Relaxed crystal structures

SrF2 (Fm-3m), relaxed in r2SCAN:
{"group": "Fm-3m", "cell": {"a": 5.788}, "sites": [["Sr", "4a", 0, 0, 0], ["F", "8c", 0.25, 0.25, 0.25]]}

SrTiF6 (P42/mcm), relaxed in r2SCAN:
{"group": "P4_2/mcm", "cell": {"a": 4.977, "c": 9.046}, "sites": [["Ti", "2a", 0, 0, 0], ["Sr", "2d", 0.5, 0.5, 0.25], ["F", "4i", 0.2697, 0.2697, 0], ["F", "8o", 0.19, 0.19, 0.3571]]}

SrPdF4 (I4/mcm), relaxed in r2SCAN:
{"group": "I4/mcm", "cell": {"a": 5.827, "c": 10.673}, "sites": [["Sr", "4a", 0, 0, 0.25], ["Pd", "4d", 0, 0.5, 0], ["F", "16l", 0.1697, 0.6697, 0.132]]}

SrBeF4 (Cmcm), relaxed in r2SCAN:
{"group": "Cmcm", "cell": {"a": 7.116, "b": 6.339, "c": 7.316}, "sites": [["Sr", "4c", 0, 0.6477, 0.25], ["Be", "4c", 0, 0.1478, 0.25], ["F", "8g", 0.1743, 0.0017, 0.25], ["F", "8f", 0, 0.2954, 0.0806]]}
